Relaxed structures from a DFT study of a free-standing 1.47 nm diameter [111] nanowire of Au (Fm-3m); 69 atoms per repeat

They can include metastable forms, forms that only their symmetry keeps from distorting, and reference structures, such as a clean host or a free molecule. Many lattices were held, and may come from another functional.

A wire (69 Au atoms), relaxed in PBEsol:
69
Lattice="7.1486 0 0 0 25 0 0 -12.5 21.6506" pbc="T F F"
Au 5.025 3.796 4.823
Au 0.098 5.428 4.768
Au 2.285 7.072 4.768
Au 4.506 8.704 4.823
Au 2.5 4.501 5.896
Au 7.031 7.999 5.896
Au 0.212 2.908 5.99
Au 4.766 6.25 5.979
Au 2.171 9.592 5.99
Au 4.954 1.457 6.231
Au 4.577 11.043 6.231
Au 2.469 2.069 7.319
Au 7.062 10.431 7.319
Au 0.002 5.45 7.514
Au 2.381 7.05 7.514
Au 0 0.602 7.564
Au 4.737 3.834 7.59
Au 4.795 8.666 7.591
Au 2.383 11.898 7.564
Au 0 2.98 8.937
Au 2.356 4.602 8.884
Au 4.766 6.25 8.948
Au 0.027 7.898 8.884
Au 2.383 9.52 8.937
Au 2.194 -0.125 8.972
Au 4.68 1.123 8.958
Au 4.852 11.377 8.958
Au 0.189 12.625 8.972
Au 6.937 0.391 10.349
Au 0 5.42 10.346
Au 2.383 7.08 10.346
Au 2.594 12.109 10.349
Au 2.412 2.24 10.35
Au 4.793 3.745 10.369
Au 4.739 8.755 10.369
Au 7.12 10.26 10.35
Au 2.124 -0.175 11.702
Au 0.259 12.675 11.702
Au 4.648 1.106 11.775
Au 7.146 2.982 11.788
Au 2.383 4.624 11.764
Au 4.766 6.25 11.783
Au 0 7.876 11.764
Au 2.385 9.518 11.788
Au 4.883 11.394 11.775
Au 7.051 0.593 13.142
Au 2.481 11.907 13.142
Au 2.383 2.053 13.248
Au 4.768 3.782 13.174
Au 7.121 5.393 13.223
Au 2.41 7.107 13.223
Au 4.763 8.718 13.174
Au 0 10.447 13.248
Au 2.354 4.657 14.535
Au 0.029 7.843 14.535
Au 4.864 1.415 14.566
Au 4.766 6.25 14.601
Au 4.668 11.085 14.566
Au 0.117 2.855 14.805
Au 2.265 9.645 14.805
Au 2.642 2.279 15.951
Au 6.889 10.221 15.951
Au 4.977 3.733 16.137
Au 4.554 8.767 16.137
Au 0.086 5.304 16.199
Au 2.297 7.196 16.199
Au 2.572 4.668 17.273
Au 4.766 6.25 17.347
Au 6.96 7.832 17.273

A wire (69 Au atoms), relaxed in r2SCAN:
69
Lattice="7.1486 0 0 0 25 0 0 -12.5 21.6506" pbc="T F F"
Au 5.03 3.748 4.721
Au 0.1 5.412 4.684
Au 2.283 7.088 4.684
Au 4.501 8.752 4.721
Au 2.503 4.453 5.792
Au 7.029 8.047 5.792
Au 0.23 2.827 5.867
Au 4.766 6.25 5.868
Au 2.153 9.674 5.867
Au 4.962 1.392 6.157
Au 4.57 11.108 6.157
Au 2.472 1.976 7.239
Au 7.06 10.524 7.239
Au 0 0.523 7.519
Au 4.727 3.807 7.529
Au 0.007 5.441 7.468
Au 2.376 7.059 7.468
Au 4.804 8.693 7.529
Au 2.383 11.977 7.519
Au 4.677 1.007 8.917
Au 0 2.931 8.909
Au 2.357 4.568 8.862
Au 4.766 6.25 8.905
Au 0.026 7.932 8.863
Au 2.383 9.569 8.909
Au 4.854 11.493 8.917
Au 2.187 -0.222 8.953
Au 0.196 12.722 8.953
Au 6.919 0.244 10.34
Au 4.792 3.709 10.35
Au 0 5.411 10.341
Au 2.383 7.089 10.341
Au 4.739 8.791 10.35
Au 2.613 12.256 10.34
Au 2.421 2.174 10.357
Au 7.11 10.326 10.357
Au 2.118 -0.288 11.711
Au 0.265 12.788 11.711
Au 4.646 0.993 11.785
Au 7.141 2.938 11.803
Au 2.383 4.587 11.786
Au 4.766 6.25 11.794
Au 0 7.913 11.786
Au 2.39 9.562 11.803
Au 4.885 11.507 11.785
Au 7.049 0.512 13.171
Au 4.773 3.747 13.204
Au 4.758 8.753 13.204
Au 2.483 11.988 13.17
Au 2.383 1.957 13.304
Au 7.122 5.391 13.264
Au 2.409 7.109 13.264
Au 0 10.543 13.304
Au 4.866 1.35 14.622
Au 2.344 4.617 14.589
Au 0.038 7.883 14.589
Au 4.666 11.15 14.622
Au 4.766 6.25 14.658
Au 0.12 2.79 14.898
Au 2.263 9.71 14.898
Au 2.647 2.214 16.044
Au 6.884 10.286 16.044
Au 4.996 3.668 16.269
Au 0.089 5.281 16.32
Au 2.294 7.219 16.32
Au 4.536 8.832 16.269
Au 2.579 4.636 17.367
Au 4.766 6.25 17.438
Au 6.953 7.864 17.367
